Relaxed structures: Ni(111) on SiO2(110) (rutile structure)

The metal film is strained to fit the substrate, and the learned potential PET-MAD placed it. DFT then relaxed the substrate's upper half and the film's two nearest planes, with the rest of the film rigid.

The substrate's slab alone (48 O and 24 Si atoms), relaxed in r2SCAN+rVV10:
72
Lattice="-5.9049 2.6679 0 -5.9049 -8.0037 0 0 0 27.155" pbc="T T F"
O -8.857 -5.339 5.5
O -8.857 -2.671 5.5
O -2.952 -2.671 5.5
O -2.952 -0.003 5.5
O -6.993 -6.672 6.538
O -10.72 -4.004 6.539
Si -8.857 -4.005 6.499
O -6.993 -4.004 6.538
O -4.815 -4.004 6.539
Si -8.857 -1.337 6.499
O -6.993 -1.336 6.538
O -4.815 -1.336 6.539
Si -2.952 -1.337 6.499
O -1.088 -1.336 6.538
O -4.815 1.332 6.539
Si -2.952 1.331 6.499
Si -5.904 -5.338 6.781
Si -5.904 -2.67 6.781
Si -5.904 -0.002 6.781
Si -5.904 2.666 6.781
O -8.857 -5.337 7.809
O -8.857 -2.669 7.809
O -2.952 -2.669 7.809
O -2.952 -0.001 7.809
O -5.905 -5.336 8.478
O -5.905 -2.668 8.478
O -5.905 -0.001 8.478
O 0 -0.001 8.478
O -7.711 -6.67 9.617
Si -5.905 -6.67 9.617
Si -8.857 -5.336 9.617
O -10.004 -4.002 9.617
O -7.711 -4.002 9.617
Si -5.905 -4.002 9.617
O -4.099 -4.002 9.617
Si -8.857 -2.668 9.617
Si -2.953 -2.668 9.617
O -7.711 -1.334 9.617
Si -5.905 -1.334 9.617
O -4.099 -1.334 9.617
O -1.806 -1.334 9.617
Si -2.953 0 9.617
Si -5.905 1.334 9.617
O -4.099 1.334 9.617
O -5.905 -5.336 10.756
O -5.905 -2.668 10.756
O -5.905 0 10.756
O 0 -0.001 10.756
O -8.857 -5.337 11.425
O -8.857 -2.669 11.425
O -2.953 -2.669 11.425
O -2.953 -0.001 11.425
Si -5.905 -5.337 12.453
Si -5.905 -2.67 12.453
Si -5.905 -0.002 12.453
Si -5.905 2.666 12.453
O -6.994 -6.671 12.696
O -10.721 -4.003 12.696
Si -8.857 -4.004 12.735
O -6.994 -4.003 12.696
O -4.816 -4.003 12.696
Si -8.857 -1.337 12.735
O -6.994 -1.336 12.696
O -4.816 -1.336 12.696
Si -2.952 -1.337 12.735
O -1.089 -1.336 12.696
O -4.816 1.332 12.696
Si -2.952 1.331 12.735
O -8.857 -5.339 13.734
O -8.857 -2.671 13.734
O -2.952 -2.671 13.734
O -2.952 -0.003 13.734

The strained film alone (48 Ni atoms), relaxed in r2SCAN+rVV10:
48
Lattice="-5.9049 2.6679 0 -5.9049 -8.0037 0 0 0 27.155" pbc="T T F"
Ni -5.549 -5.847 15.944
Ni -8.009 -5.624 15.944
Ni -10.47 -5.402 15.944
Ni -4.073 -3.846 15.944
Ni -6.533 -3.623 15.944
Ni -8.993 -3.401 15.944
Ni -2.596 -1.845 15.944
Ni -5.057 -1.623 15.944
Ni -7.517 -1.4 15.944
Ni -1.12 0.156 15.944
Ni -3.581 0.378 15.944
Ni -6.041 0.601 15.944
Ni -5.734 -7.258 17.921
Ni -4.258 -5.257 17.921
Ni -6.718 -5.034 17.921
Ni -9.179 -4.812 17.921
Ni -2.782 -3.256 17.921
Ni -5.242 -3.033 17.921
Ni -7.702 -2.811 17.921
Ni -1.305 -1.255 17.921
Ni -3.766 -1.032 17.921
Ni -6.226 -0.81 17.921
Ni -2.29 0.968 17.921
Ni -4.75 1.191 17.921
Ni -6.906 -6.444 19.908
Ni -9.366 -6.221 19.908
Ni -5.429 -4.443 19.908
Ni -7.89 -4.22 19.908
Ni -10.35 -3.998 19.908
Ni -3.953 -2.442 19.908
Ni -6.413 -2.219 19.908
Ni -8.874 -1.997 19.908
Ni -2.477 -0.441 19.908
Ni -4.937 -0.218 19.908
Ni -7.398 0.004 19.908
Ni -5.921 2.005 19.908
Ni -5.593 -5.851 21.91
Ni -8.054 -5.628 21.91
Ni -10.514 -5.406 21.91
Ni -4.117 -3.85 21.91
Ni -6.578 -3.627 21.91
Ni -9.038 -3.405 21.91
Ni -2.641 -1.849 21.91
Ni -5.101 -1.626 21.91
Ni -7.562 -1.404 21.91
Ni -1.165 0.152 21.91
Ni -3.625 0.375 21.91
Ni -6.085 0.597 21.91
